Relaxed structures from a DFT study of the Σ31 (51-60)[0001] symmetric tilt grain boundary in hcp Ru

They can include metastable forms and reference structures, such as a clean host or a free molecule. Learned potentials proposed many of the starting structures, and made any amorphous part.

One form of the boundary (Ru120), relaxed in r2SCAN:
120
Lattice="4.2623 0 0 0 15.0558 0 0 0 25.8176" pbc="T T T"
Ru 0 13.249 0.037
Ru 2.131 2.304 0.228
Ru 0 10.563 0.372
Ru 2.131 14.706 0.65
Ru 0 7.878 0.693
Ru 2.131 12.021 0.971
Ru 0 5.224 1.114
Ru 2.131 9.334 1.306
Ru 2.131 6.662 1.647
Ru 0 2.568 1.775
Ru 2.131 4.077 2.201
Ru 0 14.94 2.219
Ru 0 12.259 2.522
Ru 2.131 1.331 2.805
Ru 0 9.577 2.826
Ru 0 6.888 3.174
Ru 2.131 13.699 3.175
Ru 2.131 11.026 3.433
Ru 0 4.322 3.715
Ru 2.131 8.326 3.706
Ru 2.131 5.783 4.305
Ru 0 1.555 4.389
Ru 2.131 3.167 4.681
Ru 0 13.898 4.746
Ru 0 11.251 4.969
Ru 0 8.461 5.245
Ru 2.131 0.232 5.33
Ru 2.131 12.634 5.745
Ru 2.131 9.945 5.758
Ru 0 6.214 6.039
Ru 0 3.613 6.203
Ru 2.131 5.074 6.919
Ru 0 0.365 6.961
Ru 2.131 2.281 7.002
Ru 0 9.809 7.249
Ru 2.131 7.893 7.291
Ru 0 12.601 7.333
Ru 2.131 11.141 8.049
Ru 2.131 13.742 8.212
Ru 0 2.417 8.494
Ru 0 5.106 8.506
Ru 0 7.76 8.921
Ru 2.131 0.933 9.007
Ru 2.131 3.723 9.282
Ru 2.131 6.37 9.505
Ru 0 10.694 9.571
Ru 2.131 9.083 9.863
Ru 0 13.31 9.947
Ru 0 0.798 10.546
Ru 2.131 11.85 10.537
Ru 0 3.498 10.818
Ru 0 6.171 11.077
Ru 2.131 14.416 11.077
Ru 2.131 2.049 11.426
Ru 0 8.859 11.446
Ru 2.131 4.731 11.73
Ru 2.131 7.412 12.032
Ru 0 11.605 12.051
Ru 2.131 10.095 12.476
Ru 0 14.19 12.604
Ru 0 1.807 12.945
Ru 2.131 12.752 13.137
Ru 0 4.493 13.281
Ru 2.131 0.35 13.558
Ru 0 7.178 13.602
Ru 2.131 3.035 13.879
Ru 0 9.832 14.023
Ru 2.131 5.721 14.215
Ru 2.131 8.394 14.556
Ru 0 12.488 14.684
Ru 0 0.116 15.128
Ru 2.131 10.979 15.109
Ru 0 2.797 15.43
Ru 0 5.479 15.735
Ru 2.131 13.725 15.714
Ru 2.131 1.357 16.083
Ru 0 8.168 16.083
Ru 2.131 4.03 16.342
Ru 2.131 6.73 16.615
Ru 0 10.734 16.623
Ru 2.131 9.273 17.213
Ru 0 13.5 17.298
Ru 2.131 11.889 17.59
Ru 0 1.158 17.655
Ru 0 3.805 17.878
Ru 0 6.595 18.153
Ru 2.131 14.824 18.239
Ru 2.131 2.422 18.654
Ru 2.131 5.11 18.666
Ru 0 8.842 18.948
Ru 0 11.443 19.112
Ru 2.131 9.982 19.828
Ru 2.131 12.775 19.911
Ru 0 14.691 19.869
Ru 0 2.454 20.242
Ru 0 5.247 20.158
Ru 2.131 7.163 20.2
Ru 2.131 3.915 20.957
Ru 2.131 1.314 21.121
Ru 0 9.95 21.415
Ru 0 12.638 21.403
Ru 0 7.296 21.83
Ru 2.131 14.123 21.916
Ru 2.131 11.333 22.191
Ru 2.131 8.686 22.414
Ru 0 4.361 22.48
Ru 2.131 5.973 22.771
Ru 0 1.745 22.856
Ru 2.131 3.206 23.446
Ru 0 14.258 23.454
Ru 0 11.558 23.727
Ru 2.131 0.64 23.986
Ru 0 8.885 23.986
Ru 2.131 13.007 24.334
Ru 0 6.197 24.355
Ru 2.131 10.324 24.639
Ru 2.131 7.644 24.941
Ru 0 3.451 24.96
Ru 2.131 4.96 25.385
Ru 0 0.866 25.513

One form of the boundary (Ru128), relaxed in r2SCAN:
128
Lattice="4.2623 0 0 0 15.0558 0 0 0 27.5416" pbc="T T T"
Ru 0 0.331 0.048
Ru 0 12.597 0.096
Ru 2.131 2.221 0.163
Ru 2.131 14.081 0.861
Ru 2.131 11.465 0.985
Ru 0 7.735 1.326
Ru 0 5.056 1.359
Ru 0 2.392 1.787
Ru 2.131 9.231 1.806
Ru 2.131 6.432 2.128
Ru 2.131 3.808 2.364
Ru 0 14.614 2.393
Ru 2.131 1.118 2.737
Ru 0 11.961 2.72
Ru 0 9.38 3.337
Ru 2.131 13.438 3.346
Ru 0 6.661 3.666
Ru 2.131 10.842 3.826
Ru 0 4.014 3.958
Ru 2.131 8.117 4.238
Ru 0 1.351 4.315
Ru 2.131 5.451 4.619
Ru 0 13.68 4.842
Ru 2.131 2.791 4.937
Ru 2.131 0.122 5.334
Ru 0 11.068 5.331
Ru 0 8.345 5.747
Ru 2.131 12.517 5.862
Ru 0 5.687 6.181
Ru 2.131 9.822 6.271
Ru 0 3.048 6.517
Ru 2.131 7.14 6.759
Ru 0 0.387 6.898
Ru 2.131 4.48 7.141
Ru 0 12.762 7.386
Ru 2.131 1.841 7.476
Ru 0 10.067 7.795
Ru 2.131 14.238 7.91
Ru 0 7.406 8.324
Ru 2.131 11.516 8.326
Ru 0 4.737 8.72
Ru 2.131 8.904 8.815
Ru 0 2.077 9.038
Ru 2.131 6.177 9.342
Ru 0 14.467 9.419
Ru 2.131 3.514 9.699
Ru 0 11.741 9.831
Ru 2.131 0.866 9.991
Ru 0 9.146 10.311
Ru 2.131 13.204 10.32
Ru 0 6.409 10.92
Ru 2.131 10.622 10.937
Ru 0 3.72 11.294
Ru 2.131 7.97 11.264
Ru 0 1.096 11.53
Ru 2.131 5.136 11.871
Ru 0 13.353 11.851
Ru 2.131 2.471 12.298
Ru 2.131 14.848 12.331
Ru 0 11.119 12.672
Ru 0 8.503 12.797
Ru 0 5.307 13.494
Ru 2.131 7.197 13.609
Ru 2.131 9.986 13.561
Ru 0 14.725 13.819
Ru 0 2.458 13.867
Ru 2.131 12.835 13.934
Ru 2.131 0.975 14.631
Ru 2.131 3.591 14.756
Ru 0 7.32 15.097
Ru 0 9.999 15.13
Ru 2.131 5.825 15.577
Ru 0 12.664 15.557
Ru 2.131 8.624 15.898
Ru 2.131 11.248 16.134
Ru 0 0.442 16.164
Ru 0 3.094 16.491
Ru 2.131 13.937 16.508
Ru 2.131 1.618 17.117
Ru 0 5.676 17.108
Ru 0 8.394 17.437
Ru 2.131 4.213 17.597
Ru 0 11.041 17.729
Ru 2.131 6.939 18.009
Ru 0 13.705 18.086
Ru 2.131 9.604 18.39
Ru 0 1.376 18.613
Ru 2.131 12.265 18.708
Ru 0 3.988 19.102
Ru 2.131 14.934 19.104
Ru 0 6.711 19.518
Ru 2.131 2.539 19.633
Ru 2.131 5.234 20.042
Ru 0 9.369 19.952
Ru 0 12.008 20.287
Ru 2.131 7.915 20.53
Ru 0 14.668 20.669
Ru 2.131 10.576 20.911
Ru 0 2.294 21.157
Ru 2.131 13.215 21.247
Ru 0 4.989 21.566
Ru 2.131 0.817 21.681
Ru 2.131 3.54 22.097
Ru 0 7.65 22.094
Ru 0 10.319 22.491
Ru 2.131 6.152 22.586
Ru 0 12.979 22.809
Ru 2.131 8.879 23.113
Ru 0 0.589 23.19
Ru 2.131 11.542 23.47
Ru 0 3.315 23.602
Ru 2.131 14.189 23.762
Ru 2.131 1.852 24.091
Ru 0 5.91 24.081
Ru 2.131 4.434 24.708
Ru 0 8.646 24.691
Ru 2.131 7.086 25.035
Ru 0 11.335 25.064
Ru 0 13.96 25.3
Ru 0 1.703 25.622
Ru 2.131 9.919 25.641
Ru 2.131 0.208 26.102
Ru 2.131 12.584 26.069
Ru 0 3.937 26.443
Ru 0 6.553 26.567
Ru 2.131 5.07 27.332
Ru 0 9.748 27.265
Ru 2.131 7.859 27.38

One form of the boundary (Ru116), relaxed in r2SCAN:
116
Lattice="4.2623 0 0 0 15.0558 0 0 0 24.9734" pbc="T T T"
Ru 0 1.729 0.018
Ru 2.131 5.897 0.257
Ru 0 14.109 0.374
Ru 2.131 3.2 0.613
Ru 2.131 0.496 0.92
Ru 0 11.444 0.989
Ru 2.131 12.958 1.435
Ru 0 8.794 1.498
Ru 0 6.133 1.82
Ru 2.131 10.236 2.032
Ru 0 3.444 2.117
Ru 0 0.721 2.43
Ru 2.131 7.562 2.5
Ru 2.131 4.898 2.716
Ru 0 13.218 2.944
Ru 2.131 2.16 2.973
Ru 2.131 14.669 3.549
Ru 0 10.528 3.559
Ru 2.131 12.091 3.906
Ru 0 7.776 4.13
Ru 0 5.096 4.238
Ru 0 2.262 4.487
Ru 2.131 9.168 4.679
Ru 2.131 3.757 5.004
Ru 2.131 6.452 5.055
Ru 0 0.048 5.303
Ru 0 12.51 5.447
Ru 2.131 11.085 6.176
Ru 2.131 13.99 6.182
Ru 0 3.532 6.512
Ru 2.131 1.746 6.627
Ru 0 6.163 6.674
Ru 0 8.839 6.817
Ru 2.131 4.751 7.359
Ru 2.131 7.327 7.595
Ru 0 11.258 7.675
Ru 0 13.996 7.768
Ru 2.131 9.802 8.243
Ru 0 1.592 8.257
Ru 2.131 12.571 8.487
Ru 2.131 0.167 8.791
Ru 0 4.418 8.87
Ru 2.131 2.861 9.237
Ru 0 7.048 9.2
Ru 0 9.609 9.731
Ru 2.131 5.598 9.833
Ru 0 12.323 10.009
Ru 2.131 8.174 10.284
Ru 0 14.995 10.351
Ru 2.131 10.861 10.611
Ru 0 2.634 10.799
Ru 2.131 13.541 10.955
Ru 2.131 1.177 11.319
Ru 0 5.327 11.373
Ru 0 7.933 11.817
Ru 2.131 3.844 11.877
Ru 0 10.632 12.138
Ru 2.131 6.499 12.411
Ru 0 13.326 12.505
Ru 2.131 9.158 12.744
Ru 0 0.946 12.861
Ru 2.131 11.856 13.1
Ru 2.131 14.56 13.407
Ru 0 3.612 13.475
Ru 2.131 2.098 13.922
Ru 0 6.262 13.985
Ru 0 8.923 14.306
Ru 2.131 4.82 14.518
Ru 0 11.612 14.604
Ru 0 14.335 14.917
Ru 2.131 7.494 14.986
Ru 2.131 10.158 15.202
Ru 0 1.838 15.431
Ru 2.131 12.896 15.459
Ru 2.131 0.387 16.036
Ru 0 4.528 16.045
Ru 2.131 2.965 16.393
Ru 0 7.28 16.617
Ru 0 9.959 16.725
Ru 0 12.793 16.973
Ru 2.131 5.888 17.165
Ru 2.131 8.603 17.542
Ru 2.131 11.299 17.49
Ru 0 15.008 17.79
Ru 0 2.546 17.934
Ru 2.131 1.066 18.669
Ru 2.131 3.971 18.663
Ru 0 11.524 18.998
Ru 2.131 13.309 19.114
Ru 0 8.892 19.161
Ru 0 6.217 19.304
Ru 2.131 10.305 19.845
Ru 2.131 7.729 20.082
Ru 0 3.798 20.161
Ru 0 1.06 20.254
Ru 2.131 5.254 20.73
Ru 0 13.464 20.744
Ru 2.131 2.485 20.974
Ru 2.131 14.889 21.277
Ru 0 10.638 21.357
Ru 0 8.008 21.686
Ru 2.131 12.195 21.723
Ru 0 5.447 22.218
Ru 2.131 9.458 22.32
Ru 0 2.733 22.496
Ru 0 0.061 22.837
Ru 2.131 6.882 22.771
Ru 2.131 4.195 23.097
Ru 0 12.422 23.286
Ru 2.131 1.515 23.442
Ru 2.131 13.879 23.806
Ru 0 9.729 23.86
Ru 0 7.123 24.304
Ru 2.131 11.212 24.364
Ru 0 4.424 24.625
Ru 2.131 8.556 24.897

One form of the boundary (Ru252), relaxed in r2SCAN:
252
Lattice="8.5247 0 0 4.2623 15.0558 0 0 0 27.0968" pbc="T T T"
Ru 2.13 1.634 0.031
Ru 6.395 1.634 0.031
Ru 4.262 12.556 0.028
Ru 4.262 9.878 0.481
Ru 8.525 9.879 0.471
Ru 6.397 14.043 0.504
Ru 10.652 14.043 0.504
Ru 4.262 7.178 0.918
Ru 8.525 7.184 0.882
Ru 6.393 11.33 0.999
Ru 10.656 11.33 0.999
Ru 4.262 4.519 1.271
Ru 8.525 4.52 1.26
Ru 6.385 8.664 1.461
Ru 10.664 8.664 1.461
Ru 4.262 1.853 1.596
Ru 8.525 1.861 1.6
Ru 2.129 5.964 1.888
Ru 6.395 5.964 1.888
Ru 8.525 14.257 2.05
Ru 4.262 14.263 2.057
Ru 2.136 3.3 2.209
Ru 6.389 3.3 2.209
Ru 4.262 11.579 2.517
Ru 8.525 11.584 2.509
Ru 2.133 0.667 2.614
Ru 6.392 0.667 2.614
Ru 4.262 8.932 3.039
Ru 8.525 8.949 2.978
Ru 6.395 13.035 3.004
Ru 10.655 13.035 3.004
Ru 8.525 6.226 3.445
Ru 4.262 6.211 3.468
Ru 6.392 10.426 3.559
Ru 10.657 10.426 3.559
Ru 8.525 3.543 3.774
Ru 4.262 3.563 3.815
Ru 6.385 7.728 3.954
Ru 10.665 7.728 3.954
Ru 4.262 0.914 4.149
Ru 8.525 0.914 4.151
Ru 2.127 4.969 4.402
Ru 6.398 4.969 4.402
Ru 4.262 13.237 4.507
Ru 8.525 13.249 4.505
Ru 2.127 2.36 4.786
Ru 6.398 2.36 4.786
Ru 6.394 14.693 5.024
Ru 10.656 14.693 5.024
Ru 4.262 10.675 5.102
Ru 8.525 10.677 5.087
Ru 8.525 8.038 5.387
Ru 4.262 7.986 5.519
Ru 6.4 12.16 5.739
Ru 10.65 12.16 5.739
Ru 4.262 5.197 5.953
Ru 8.525 5.177 5.973
Ru 6.373 9.463 6.023
Ru 10.676 9.463 6.023
Ru 4.262 2.535 6.322
Ru 8.525 2.562 6.321
Ru 2.079 6.718 6.339
Ru 6.446 6.718 6.339
Ru 4.262 14.71 6.539
Ru 8.525 14.726 6.546
Ru 2.119 1.191 7.099
Ru 6.405 1.191 7.099
Ru 2.162 3.891 7.139
Ru 6.363 3.891 7.139
Ru 4.262 9.889 7.601
Ru 8.525 9.879 7.583
Ru 4.262 12.509 7.611
Ru 8.525 12.521 7.584
Ru 8.525 7.121 7.756
Ru 6.413 8.557 8.408
Ru 10.637 8.557 8.408
Ru 6.401 11.297 8.374
Ru 10.649 11.297 8.374
Ru 3.113 6.124 8.459
Ru 5.411 6.124 8.459
Ru 4.262 0.839 8.63
Ru 8.525 0.766 8.646
Ru 6.413 14.13 8.783
Ru 10.637 14.13 8.783
Ru 4.262 3.434 8.896
Ru 8.525 3.375 8.871
Ru 2.128 1.921 9.544
Ru 6.397 1.921 9.544
Ru 8.525 5.864 9.569
Ru 4.262 8.447 9.846
Ru 8.525 8.575 9.919
Ru 2.093 4.455 9.979
Ru 6.432 4.455 9.979
Ru 4.262 11.194 9.977
Ru 8.525 11.234 9.985
Ru 4.262 13.873 10.398
Ru 8.525 13.898 10.411
Ru 2.088 7.13 10.532
Ru 6.437 7.13 10.532
Ru 6.381 9.799 10.736
Ru 10.668 9.799 10.736
Ru 4.262 1.616 11.035
Ru 8.525 1.606 11.049
Ru 6.39 12.46 10.99
Ru 10.659 12.46 10.99
Ru 2.131 0.063 11.429
Ru 6.394 0.063 11.429
Ru 4.262 4.237 11.506
Ru 8.525 4.182 11.572
Ru 4.262 6.878 11.999
Ru 8.525 6.877 12.031
Ru 2.134 2.766 12.055
Ru 6.391 2.766 12.055
Ru 4.262 9.547 12.28
Ru 8.525 9.567 12.328
Ru 2.153 5.41 12.5
Ru 6.372 5.41 12.5
Ru 4.262 12.213 12.599
Ru 8.525 12.216 12.599
Ru 6.396 8.115 12.935
Ru 10.654 8.115 12.935
Ru 4.262 14.862 13.002
Ru 8.525 14.865 12.999
Ru 6.389 10.78 13.255
Ru 10.66 10.78 13.255
Ru 4.262 2.523 13.543
Ru 8.525 2.5 13.577
Ru 6.392 13.422 13.579
Ru 10.657 13.422 13.579
Ru 4.262 5.176 14.02
Ru 8.525 5.178 14.029
Ru 2.135 1.013 14.052
Ru 6.39 1.013 14.052
Ru 4.262 7.871 14.43
Ru 2.131 3.726 14.547
Ru 6.394 3.726 14.547
Ru 8.525 7.877 14.467
Ru 4.262 10.535 14.808
Ru 8.525 10.537 14.819
Ru 2.123 6.392 15.009
Ru 6.402 6.392 15.009
Ru 4.262 13.195 15.148
Ru 8.525 13.202 15.144
Ru 6.392 9.092 15.437
Ru 10.658 9.092 15.437
Ru 4.262 0.798 15.598
Ru 8.525 0.793 15.605
Ru 6.398 11.756 15.757
Ru 10.651 11.756 15.757
Ru 4.262 3.472 16.058
Ru 8.525 3.477 16.065
Ru 6.395 14.389 16.163
Ru 10.654 14.389 16.163
Ru 4.262 6.107 16.527
Ru 2.132 2.021 16.553
Ru 6.392 2.021 16.553
Ru 8.525 6.124 16.587
Ru 4.262 8.83 16.993
Ru 8.525 8.844 17.016
Ru 2.13 4.629 17.107
Ru 6.395 4.629 17.107
Ru 4.262 11.513 17.322
Ru 8.525 11.493 17.364
Ru 2.122 7.328 17.502
Ru 6.402 7.328 17.502
Ru 4.262 14.142 17.7
Ru 8.525 14.142 17.698
Ru 6.389 10.087 17.951
Ru 10.66 10.087 17.951
Ru 4.262 1.807 18.054
Ru 8.525 1.818 18.056
Ru 6.389 12.696 18.334
Ru 10.66 12.696 18.334
Ru 2.131 0.363 18.573
Ru 6.393 0.363 18.573
Ru 4.262 4.379 18.635
Ru 8.525 4.38 18.65
Ru 4.262 7.017 18.936
Ru 8.525 7.07 19.067
Ru 2.137 2.896 19.288
Ru 6.387 2.896 19.288
Ru 4.262 9.879 19.522
Ru 8.525 9.859 19.502
Ru 2.111 5.592 19.572
Ru 6.414 5.592 19.572
Ru 6.341 8.338 19.888
Ru 10.708 8.338 19.888
Ru 4.262 12.494 19.87
Ru 8.525 12.521 19.871
Ru 4.262 0.33 20.094
Ru 8.525 0.346 20.088
Ru 6.382 13.865 20.648
Ru 10.668 13.865 20.648
Ru 6.424 11.165 20.687
Ru 10.625 11.165 20.687
Ru 4.262 2.535 21.133
Ru 4.262 5.177 21.131
Ru 8.525 5.167 21.149
Ru 8.525 2.547 21.159
Ru 4.262 7.935 21.304
Ru 2.138 3.759 21.923
Ru 6.386 3.759 21.923
Ru 2.15 6.499 21.956
Ru 6.374 6.499 21.956
Ru 7.376 8.932 22.008
Ru 9.674 8.932 22.008
Ru 8.525 14.217 22.178
Ru 4.262 14.289 22.195
Ru 2.15 0.926 22.331
Ru 6.374 0.926 22.331
Ru 8.525 11.622 22.444
Ru 4.262 11.681 22.419
Ru 4.262 9.191 23.117
Ru 6.39 13.135 23.092
Ru 10.659 13.135 23.092
Ru 8.525 6.609 23.394
Ru 4.262 3.822 23.533
Ru 8.525 3.861 23.526
Ru 4.262 6.481 23.468
Ru 6.355 10.6 23.527
Ru 10.694 10.6 23.527
Ru 8.525 1.183 23.946
Ru 4.262 1.158 23.96
Ru 6.35 7.926 24.08
Ru 10.699 7.926 24.08
Ru 2.119 5.256 24.284
Ru 6.406 5.256 24.284
Ru 2.128 2.596 24.538
Ru 6.397 2.596 24.538
Ru 4.262 13.449 24.597
Ru 8.525 13.44 24.584
Ru 6.393 14.993 24.977
Ru 10.656 14.993 24.977
Ru 8.525 10.819 25.055
Ru 4.262 10.874 25.121
Ru 8.525 8.178 25.548
Ru 4.262 8.179 25.58
Ru 6.396 12.29 25.603
Ru 10.653 12.29 25.603
Ru 8.525 5.509 25.829
Ru 4.262 5.489 25.876
Ru 6.415 9.646 26.049
Ru 10.634 9.646 26.049
Ru 4.262 2.84 26.147
Ru 8.525 2.843 26.148
Ru 4.262 0.191 26.547
Ru 2.133 6.941 26.484
Ru 6.391 6.941 26.484
Ru 8.525 0.194 26.55
Ru 2.127 4.275 26.803
Ru 6.398 4.275 26.803
Ru 8.525 12.533 27.092

The cleaved cell (Ru120, net moment 2.1 μB), relaxed in r2SCAN:
120
Lattice="4.2623 0 0 0 15.0558 0 0 0 38.8176" pbc="T T F"
Ru 0 2.566 6.706
Ru 0 5.165 7.088
Ru 2.131 1.051 7.253
Ru 0 7.88 7.478
Ru 2.131 3.724 7.574
Ru 2.131 6.421 7.945
Ru 0 10.564 7.915
Ru 0 13.238 8.34
Ru 2.131 9.117 8.362
Ru 0 0.81 8.717
Ru 2.131 11.803 8.823
Ru 0 3.502 9.091
Ru 2.131 14.452 9.294
Ru 0 6.195 9.466
Ru 2.131 2.054 9.661
Ru 0 8.867 9.875
Ru 2.131 4.744 10.038
Ru 0 11.559 10.345
Ru 2.131 7.405 10.421
Ru 2.131 10.102 10.839
Ru 0 14.193 10.822
Ru 0 1.789 11.233
Ru 2.131 12.743 11.375
Ru 0 4.475 11.6
Ru 2.131 0.341 11.822
Ru 0 7.166 11.991
Ru 2.131 3.011 12.169
Ru 0 9.838 12.398
Ru 2.131 5.69 12.566
Ru 2.131 8.394 12.927
Ru 0 12.492 12.964
Ru 0 0.102 13.397
Ru 2.131 10.994 13.431
Ru 0 2.773 13.717
Ru 2.131 13.714 13.99
Ru 0 5.461 14.079
Ru 2.131 1.335 14.366
Ru 0 8.17 14.446
Ru 2.131 3.997 14.65
Ru 0 10.76 14.937
Ru 2.131 6.723 14.96
Ru 2.131 9.286 15.551
Ru 0 13.489 15.572
Ru 2.131 11.92 15.899
Ru 0 1.132 15.953
Ru 0 3.765 16.184
Ru 0 6.568 16.491
Ru 2.131 14.772 16.518
Ru 2.131 2.384 16.955
Ru 2.131 5.069 16.974
Ru 0 8.799 17.29
Ru 0 11.402 17.427
Ru 0 14.624 18.149
Ru 2.131 9.923 18.179
Ru 2.131 12.72 18.238
Ru 0 2.428 18.538
Ru 0 5.205 18.466
Ru 2.131 7.086 18.572
Ru 2.131 3.908 19.283
Ru 2.131 1.289 19.427
Ru 0 12.593 19.723
Ru 0 9.9 19.756
Ru 0 7.227 20.207
Ru 2.131 14.099 20.205
Ru 2.131 11.284 20.524
Ru 0 4.394 20.811
Ru 2.131 8.652 20.762
Ru 0 1.756 21.16
Ru 2.131 5.953 21.157
Ru 0 14.243 21.746
Ru 2.131 3.231 21.772
Ru 0 11.522 22.056
Ru 2.131 0.635 22.256
Ru 0 8.863 22.351
Ru 2.131 12.983 22.627
Ru 0 6.192 22.733
Ru 2.131 10.309 22.995
Ru 0 3.472 23.276
Ru 2.131 7.637 23.328
Ru 0 0.866 23.766
Ru 2.131 4.97 23.763
Ru 0 13.216 24.14
Ru 2.131 2.311 24.301
Ru 0 10.538 24.549
Ru 2.131 14.692 24.708
Ru 0 7.876 24.898
Ru 2.131 11.997 25.117
Ru 0 5.218 25.33
Ru 2.131 9.319 25.488
Ru 0 2.56 25.834
Ru 2.131 6.673 25.881
Ru 0 14.924 26.25
Ru 2.131 4.021 26.341
Ru 0 12.243 26.656
Ru 2.131 1.337 26.797
Ru 0 9.565 27.044
Ru 2.131 13.708 27.207
Ru 0 6.906 27.457
Ru 2.131 11.023 27.622
Ru 0 4.261 27.915
Ru 2.131 8.353 28.028
Ru 0 1.579 28.357
Ru 2.131 5.712 28.461
Ru 0 13.968 28.761
Ru 2.131 3.044 28.894
Ru 0 11.283 29.185
Ru 2.131 0.366 29.318
Ru 0 8.618 29.555
Ru 2.131 12.737 29.725
Ru 0 5.954 29.983
Ru 2.131 10.03 30.13
Ru 0 3.286 30.413
Ru 2.131 7.38 30.487
Ru 0 0.597 30.849
Ru 2.131 4.72 30.881
Ru 0 12.977 31.249
Ru 2.131 2.054 31.3
Ru 0 10.297 31.589
Ru 2.131 14.426 31.715
Ru 2.131 11.815 32.112

The cleaved cell (Ru120, net moment 2.3 μB), relaxed in r2SCAN:
120
Lattice="4.2623 0 0 0 15.0558 0 0 0 38.8176" pbc="T T F"
Ru 0 8.537 6.588
Ru 0 11.334 6.83
Ru 2.131 9.791 7.307
Ru 0 13.916 7.304
Ru 2.131 12.448 7.683
Ru 0 4.261 8.095
Ru 2.131 0.266 8.17
Ru 0 6.92 8.27
Ru 2.131 2.644 8.53
Ru 2.131 5.512 8.921
Ru 0 9.663 8.854
Ru 0 12.237 9.233
Ru 2.131 8.136 9.327
Ru 0 14.983 9.647
Ru 2.131 10.831 9.809
Ru 0 2.512 10.039
Ru 2.131 13.494 10.189
Ru 0 5.226 10.463
Ru 2.131 1.091 10.653
Ru 0 7.874 10.891
Ru 2.131 3.775 10.977
Ru 2.131 6.424 11.434
Ru 0 10.574 11.355
Ru 2.131 9.097 11.846
Ru 0 13.264 11.753
Ru 0 0.84 12.204
Ru 2.131 11.801 12.312
Ru 0 3.506 12.541
Ru 2.131 14.445 12.755
Ru 0 6.184 12.986
Ru 2.131 2.056 13.162
Ru 0 8.862 13.385
Ru 2.131 4.717 13.523
Ru 2.131 7.398 13.946
Ru 0 11.563 13.865
Ru 0 14.213 14.311
Ru 2.131 10.092 14.365
Ru 0 1.812 14.711
Ru 2.131 12.762 14.874
Ru 0 4.483 15.073
Ru 2.131 0.364 15.299
Ru 0 7.173 15.482
Ru 2.131 3.026 15.648
Ru 0 9.846 15.894
Ru 2.131 5.698 16.052
Ru 2.131 8.4 16.426
Ru 0 12.503 16.436
Ru 0 0.113 16.869
Ru 2.131 11.006 16.921
Ru 0 2.785 17.203
Ru 2.131 13.723 17.464
Ru 0 5.457 17.566
Ru 2.131 1.341 17.845
Ru 0 8.168 17.942
Ru 2.131 3.996 18.143
Ru 0 10.763 18.429
Ru 2.131 6.721 18.452
Ru 2.131 9.291 19.032
Ru 0 13.497 19.043
Ru 0 1.137 19.433
Ru 2.131 11.927 19.392
Ru 0 3.771 19.675
Ru 0 6.576 19.985
Ru 2.131 14.773 19.989
Ru 2.131 2.382 20.448
Ru 2.131 5.074 20.474
Ru 0 8.84 20.757
Ru 0 11.456 20.915
Ru 2.131 9.984 21.646
Ru 0 14.627 21.622
Ru 2.131 12.753 21.733
Ru 0 2.405 22.029
Ru 0 5.211 21.965
Ru 2.131 7.14 22.007
Ru 2.131 3.882 22.757
Ru 2.131 1.282 22.925
Ru 0 9.934 23.237
Ru 0 12.619 23.223
Ru 0 7.275 23.642
Ru 2.131 14.107 23.721
Ru 2.131 11.313 24.009
Ru 2.131 8.667 24.224
Ru 0 4.355 24.282
Ru 2.131 5.956 24.58
Ru 0 1.736 24.655
Ru 2.131 3.199 25.247
Ru 0 14.229 25.266
Ru 0 11.518 25.545
Ru 2.131 0.622 25.775
Ru 0 8.86 25.806
Ru 2.131 12.972 26.13
Ru 0 6.182 26.167
Ru 2.131 10.293 26.466
Ru 0 3.456 26.75
Ru 2.131 7.624 26.755
Ru 2.131 4.965 27.197
Ru 0 0.851 27.295
Ru 0 13.213 27.666
Ru 2.131 2.299 27.802
Ru 0 10.557 28.053
Ru 2.131 14.678 28.246
Ru 0 7.881 28.354
Ru 2.131 12.012 28.635
Ru 0 5.237 28.777
Ru 2.131 9.326 28.957
Ru 0 2.567 29.347
Ru 2.131 6.68 29.334
Ru 2.131 4.032 29.809
Ru 0 14.931 29.783
Ru 0 12.243 30.157
Ru 2.131 1.311 30.32
Ru 0 9.557 30.487
Ru 2.131 13.66 30.679
Ru 0 6.918 30.873
Ru 2.131 10.973 31.009
Ru 0 4.289 31.328
Ru 2.131 8.334 31.362
Ru 0 1.625 31.763
Ru 2.131 5.726 31.77
Ru 2.131 3.154 32.229
